Relaxed crystal structures

K5Se3 (I4/m), relaxed in r2SCAN:
{"group": "I4/m", "cell": {"a": 12.899, "c": 6.066}, "sites": [["K", "8h", 0.0928, 0.2244, 0], ["K", "8h", 0.7162, 0.5887, 0], ["K", "4d", 0, 0.5, 0.25], ["Se", "8h", 0.1562, 0.6537, 0], ["Se", "4e", 0, 0, 0.2]]}

K2Pd3Se4 (Fddd), no spin, relaxed in r2SCAN:
{"group": "Fddd", "origin": 1, "cell": {"a": 6.352, "b": 11.027, "c": 26.547}, "sites": [["K", "16g", 0, 0, 0.0743], ["Pd", "8b", 0, 0, 0.5], ["Pd", "16g", 0, 0, 0.2509], ["Se", "32h", 0.006, 0.3333, 0.0623]]}

K4CuSe3 (I4/m), no spin, relaxed in r2SCAN:
{"group": "I4/m", "cell": {"a": 12.269, "c": 5.875}, "sites": [["K", "8h", 0.0893, 0.233, 0], ["K", "8h", 0.7234, 0.5864, 0], ["Cu", "4c", 0, 0.5, 0], ["Se", "8h", 0.1381, 0.6372, 0], ["Se", "4e", 0, 0, 0.2107]]}

KCuSe (P4/nmm), no spin, relaxed in r2SCAN:
{"group": "P4/nmm", "origin": 2, "cell": {"a": 4.291, "c": 7.43}, "sites": [["Cu", "2a", 0.75, 0.25, 0], ["Se", "2c", 0.25, 0.25, 0.1868], ["K", "2c", 0.25, 0.25, 0.6639]]}

K2CuSe2 (Pmm2), no spin, relaxed in r2SCAN:
{"group": "Pmm2", "cell": {"a": 4.287, "b": 9.365, "c": 7.081}, "sites": [["K", "2g", 0, 0.2508, 0], ["K", "2h", 0.5, 0.2657, 0.5008], ["Cu", "1a", 0, 0, 0.3306], ["Se", "1a", 0, 0, 0.6668], ["Cu", "1c", 0.5, 0, 0.8262], ["Se", "1c", 0.5, 0, 0.1663], ["Se", "1b", 0, 0.5, 0.3321], ["Se", "1b", 0, 0.5, 0.6719]]}

KCuSe (I4/m), relaxed in r2SCAN:
{"group": "I4/m", "cell": {"a": 12.175, "c": 4.049}, "sites": [["K", "8h", 0.694, 0.6294, 0], ["Cu", "8h", 0.4381, 0.0871, 0], ["Se", "8h", 0.2932, 0.9467, 0]]}

K3Se2 (P-6), relaxed in HSE06:
{"group": "P-6", "cell": {"a": 8.531, "c": 5.429}, "sites": [["K", "3j", 0.3902, 0.3089, 0], ["K", "3k", 0.0821, 0.3797, 0.5], ["Se", "2g", 0, 0, 0.2206], ["Se", "1c", "1/3", "2/3", 0], ["Se", "1f", "2/3", "1/3", 0.5]]}

K2Se3 (Pnma), relaxed in HSE06:
{"group": "Pnma", "cell": {"a": 14.57, "b": 9.564, "c": 4.57}, "sites": [["K", "8d", 0.3777, 0.0336, 0.7005], ["Se", "4c", -0.0135, 0.25, 0.3243], ["Se", "4c", 0.2504, 0.25, 0.3017], ["Se", "4c", 0.1212, 0.25, 0.6232]]}

K2Se3 (Pnma), relaxed in r2SCAN:
{"group": "Pnma", "cell": {"a": 14.53, "b": 9.515, "c": 4.474}, "sites": [["K", "8d", 0.3778, 0.0336, 0.7008], ["Se", "4c", -0.0141, 0.25, 0.3181], ["Se", "4c", 0.253, 0.25, 0.2921], ["Se", "4c", 0.1225, 0.25, 0.6249]]}

K2Se3 (P21212), no spin, relaxed in r2SCAN:
{"group": "P2_12_12", "cell": {"a": 7.422, "b": 9.803, "c": 4.222}, "sites": [["K", "4c", 0.6086, 0.1739, 0.4918], ["Se", "4c", 0.2468, 0.076, 0.0106], ["Se", "2a", 0, 0, 0.3297]]}

K2Se3 (P21212), relaxed in r2SCAN:
{"group": "P2_12_12", "cell": {"a": 7.428, "b": 9.802, "c": 4.223}, "sites": [["K", "4c", 0.609, 0.1739, 0.4914], ["Se", "4c", 0.2467, 0.0759, 0.011], ["Se", "2a", 0, 0, 0.3299]]}
